Relaxed crystal structures

YAu3 (Pmmn), relaxed in r2SCAN:
{"group": "Pmmn", "origin": 1, "cell": {"a": 6.168, "b": 5.027, "c": 5.114}, "sites": [["Y", "2a", 0, 0, 0.6551], ["Au", "2b", 0, 0.5, 0.3322], ["Au", "4f", 0.2578, 0, 0.1606]]}

YAu4 (I4/m), relaxed in r2SCAN:
{"group": "I4/m", "cell": {"a": 6.744, "c": 4.208}, "sites": [["Y", "2a", 0, 0, 0], ["Au", "8h", 0.198, 0.4023, 0]]}

YAu8 (I4/mmm), relaxed in r2SCAN:
{"group": "I4/mmm", "cell": {"a": 8.685, "c": 4.428}, "sites": [["Y", "2a", 0, 0, 0], ["Au", "8h", 0.3323, 0.3323, 0], ["Au", "8i", 0.3356, 0, 0]]}

ScAu8 (I4/mmm), relaxed in r2SCAN:
{"group": "I4/mmm", "cell": {"a": 8.809, "c": 4.125}, "sites": [["Sc", "2a", 0, 0, 0], ["Au", "8h", 0.3365, 0.3365, 0], ["Au", "8i", 0.3307, 0, 0]]}

YAu5 (F-43m), relaxed in r2SCAN:
{"group": "F-43m", "cell": {"a": 7.757}, "sites": [["Y", "4a", 0, 0, 0], ["Au", "4c", 0.25, 0.25, 0.25], ["Au", "16e", 0.6247, 0.6247, 0.6247]]}

YAu9 (P4/m), relaxed in r2SCAN:
{"group": "P4/m", "cell": {"a": 6.807, "c": 3.981}, "sites": [["Y", "1a", 0, 0, 0], ["Au", "1d", 0.5, 0.5, 0.5], ["Au", "4j", 0.2077, 0.3911, 0], ["Au", "4k", 0.3121, 0.0971, 0.5]]}

YAu8 (P-31m), relaxed in r2SCAN:
{"group": "P-31m", "cell": {"a": 5.148, "c": 7.261}, "sites": [["Y", "1a", 0, 0, 0], ["Au", "2c", "1/3", "2/3", 0], ["Au", "6k", 0.3332, 0, 0.3352]]}

CaAu8 (P-31m), relaxed in r2SCAN:
{"group": "P-31m", "cell": {"a": 5.152, "c": 7.174}, "sites": [["Ca", "1a", 0, 0, 0], ["Au", "2c", "1/3", "2/3", 0], ["Au", "6k", 0.3354, 0, 0.3345]]}

YAu9 (C2/m), relaxed in r2SCAN:
{"group": "C2/m", "cell": {"a": 9.329, "b": 4.242, "c": 9.309, "beta": 89.95}, "sites": [["Y", "2a", 0, 0, 0], ["Au", "2d", 0, 0.5, 0.5], ["Au", "4i", 0.9089, 0, 0.3086], ["Au", "4i", 0.7929, 0, 0.5994], ["Au", "4i", 0.6964, 0, 0.8945], ["Au", "4i", 0.6068, 0, 0.206]]}

Y2Au (Pnma), relaxed in r2SCAN:
{"group": "Pnma", "cell": {"a": 7.144, "b": 4.978, "c": 8.918}, "sites": [["Y", "4c", 0.6461, 0.25, 0.0836], ["Y", "4c", 0.5123, 0.25, 0.6736], ["Au", "4c", 0.2429, 0.25, 0.0966]]}
